Relaxed structures: ZrCr6Ge6

One point defect at a time was put into ZrCr6Ge6: Ge vacancy (site 1 of 3); C interstitial. The perfect cell has 39 atoms. Its lattice was held, and the atoms relaxed.

ZrCr6Ge6 (P6/mmm), relaxed in r2SCAN+rVV10:
{"group": "P6/mmm", "cell": {"a": 5.001, "c": 8.218}, "sites": [["Cr", "6i", 0, 0.5, 0.2488], ["Ge", "2c", "1/3", "2/3", 0], ["Ge", "2d", "1/3", "2/3", 0.5], ["Ge", "2e", 0, 0, 0.344], ["Zr", "1a", 0, 0, 0]]}

A neutral Ge vacancy (site 1 of 3) in ZrCr6Ge6 (P6/mmm), 39-atom cell, relaxed in r2SCAN:
{"group": "P-62m", "cell": {"a": 8.687, "c": 8.235}, "sites": [["Cr", "6i", 0, 0.8407, 0.2476], ["Cr", "12l", 0.1655, 0.665, 0.2478], ["Ge", "1b", 0, 0, 0.5], ["Ge", "2c", "1/3", "2/3", 0], ["Ge", "2d", "1/3", "2/3", 0.5], ["Ge", "3f", 0, 0.6795, 0], ["Ge", "3g", 0, 0.6692, 0.5], ["Ge", "6i", 0, 0.333, 0.3424], ["Zr", "3f", 0, 0.3334, 0]]}

A neutral Ge vacancy (site 1 of 3) in ZrCr6Ge6 (P6/mmm), 39-atom cell, relaxed in PBEsol:
{"group": "P-62m", "cell": {"a": 8.64, "c": 8.2}, "sites": [["Cr", "6i", 0, 0.8418, 0.2461], ["Cr", "12l", 0.165, 0.6649, 0.2478], ["Ge", "1b", 0, 0, 0.5], ["Ge", "2c", "1/3", "2/3", 0], ["Ge", "2d", "1/3", "2/3", 0.5], ["Ge", "3f", 0, 0.6779, 0], ["Ge", "3g", 0, 0.6695, 0.5], ["Ge", "6i", 0, 0.3332, 0.3417], ["Zr", "3f", 0, 0.3334, 0]]}

A neutral Ge vacancy (site 1 of 3) in ZrCr6Ge6 (P6/mmm), 39-atom cell, relaxed in r2SCAN+rVV10:
{"group": "P-62m", "cell": {"a": 8.663, "c": 8.218}, "sites": [["Cr", "6i", 0, 0.8408, 0.2473], ["Cr", "12l", 0.1656, 0.6651, 0.2478], ["Ge", "1b", 0, 0, 0.5], ["Ge", "2c", "1/3", "2/3", 0], ["Ge", "2d", "1/3", "2/3", 0.5], ["Ge", "3f", 0, 0.6788, 0], ["Ge", "3g", 0, 0.6691, 0.5], ["Ge", "6i", 0, 0.333, 0.3426], ["Zr", "3f", 0, 0.333, 0]]}

A neutral C interstitial in ZrCr6Ge6 (P6/mmm), 39-atom cell, relaxed in r2SCAN:
40
Lattice="0 0 -8.2352 7.5233 4.3436 0 7.5233 -4.3436 0" pbc="T T T"
Zr 5.001 -0.025 -8.228
Ge 7.521 1.39 -8.213
Ge 4.967 2.865 -8.213
Zr 7.489 4.285 -8.226
C 9.464 -0.983 -6.311
Cr 8.553 -2.56 -6.213
Cr 6.258 -2.268 -6.19
Cr 3.793 -2.118 -6.209
Cr 11.081 -2.041 -6.215
Cr 2.43 -0.058 -6.19
Cr 7.738 -0.111 -6.215
Cr 12.58 -0.006 -6.184
Cr 6.254 2.145 -6.196
Cr 8.752 2.204 -6.184
Ge 5.028 0.021 -5.437
Ge 7.432 4.185 -5.322
Ge 10.229 0.343 -5.172
Ge 5.049 -2.885 -4.114
Ge 7.492 -1.503 -4.121
Ge 2.5 -1.413 -4.114
Ge 2.476 1.393 -4.121
Ge 7.499 1.388 -4.142
Ge 4.976 2.844 -4.142
Ge 5.006 -0.017 -2.843
Ge 10.019 -0.021 -2.763
Ge 7.5 4.303 -2.801
Cr 6.234 -2.209 -2.057
Cr 2.494 -0.049 -2.057
Cr 7.508 -0.019 -2.063
Cr 12.523 -0.046 -2.053
Cr 3.753 2.148 -2.063
Cr 8.745 2.135 -2.053
Cr 11.284 2.17 -2.053
Cr 8.766 -2.192 -2.048
Cr 6.245 2.13 -2.037
Ge 7.439 -1.508 -0.036
Zr 10.036 0.008 -0.004
Ge 2.498 1.344 -0.036
Ge 12.524 1.413 -0.006
Ge 10.008 2.865 -0.006

A neutral C interstitial in ZrCr6Ge6 (P6/mmm), 39-atom cell, relaxed in PBEsol:
40
Lattice="0 0 -8.2001 7.4825 4.32 0 7.4825 -4.32 0" pbc="T T T"
Zr 4.976 -0.022 -8.191
Ge 7.479 1.389 -8.18
Ge 4.946 2.852 -8.18
Zr 7.45 4.264 -8.183
C 9.403 -0.994 -6.342
Cr 8.499 -2.56 -6.154
Cr 6.223 -2.257 -6.161
Cr 3.772 -2.106 -6.186
Cr 11.025 -2.033 -6.194
Cr 2.416 -0.059 -6.161
Cr 7.692 -0.108 -6.194
Cr 12.506 -0.001 -6.161
Cr 6.214 2.123 -6.171
Cr 8.711 2.19 -6.161
Ge 4.997 0.015 -5.417
Ge 7.382 4.145 -5.294
Ge 10.164 0.325 -5.165
Ge 5.016 -2.871 -4.092
Ge 7.458 -1.487 -4.099
Ge 2.488 -1.412 -4.092
Ge 2.465 1.395 -4.099
Ge 7.456 1.381 -4.123
Ge 4.951 2.828 -4.123
Ge 4.977 -0.019 -2.825
Ge 9.959 -0.031 -2.752
Ge 7.461 4.282 -2.777
Cr 6.204 -2.19 -2.047
Cr 8.718 -2.181 -2.029
Cr 2.483 -0.042 -2.047
Cr 7.464 -0.018 -2.049
Cr 12.454 -0.044 -2.047
Cr 3.734 2.135 -2.049
Cr 6.211 2.118 -2.026
Cr 8.7 2.123 -2.047
Cr 11.22 2.154 -2.046
Ge 7.412 -1.5 -0.031
Zr 9.996 0.034 -0.016
Ge 2.478 1.349 -0.031
Ge 12.463 1.413 -0.01
Ge 9.957 2.859 -0.01

A neutral C interstitial in ZrCr6Ge6 (P6/mmm), 39-atom cell, relaxed in r2SCAN+rVV10:
40
Lattice="0 0 -8.2175 7.502 4.3313 0 7.502 -4.3313 0" pbc="T T T"
Zr 4.987 -0.025 -8.211
Ge 7.5 1.387 -8.196
Ge 4.953 2.858 -8.196
Zr 7.468 4.272 -8.208
C 9.437 -0.98 -6.298
Cr 8.529 -2.552 -6.201
Cr 6.239 -2.259 -6.177
Cr 3.782 -2.112 -6.197
Cr 11.055 -2.043 -6.201
Cr 2.426 -0.057 -6.177
Cr 7.707 -0.11 -6.201
Cr 12.544 -0.004 -6.172
Cr 6.235 2.137 -6.184
Cr 8.728 2.198 -6.172
Ge 5.013 0.02 -5.423
Ge 7.41 4.173 -5.309
Ge 10.2 0.342 -5.159
Ge 5.035 -2.877 -4.105
Ge 7.472 -1.5 -4.112
Ge 2.493 -1.41 -4.105
Ge 2.467 1.389 -4.112
Ge 7.478 1.385 -4.133
Ge 4.963 2.837 -4.133
Ge 4.991 -0.018 -2.839
Ge 9.99 -0.023 -2.758
Ge 7.479 4.292 -2.797
Cr 6.217 -2.202 -2.053
Cr 2.486 -0.049 -2.053
Cr 7.486 -0.02 -2.058
Cr 3.742 2.142 -2.058
Cr 8.741 -2.185 -2.042
Cr 12.488 -0.045 -2.049
Cr 6.227 2.124 -2.032
Cr 8.721 2.13 -2.049
Cr 11.251 2.162 -2.049
Ge 7.419 -1.503 -0.036
Zr 10.007 0.007 -0.005
Ge 2.491 1.342 -0.036
Ge 12.488 1.409 -0.006
Ge 9.98 2.857 -0.006
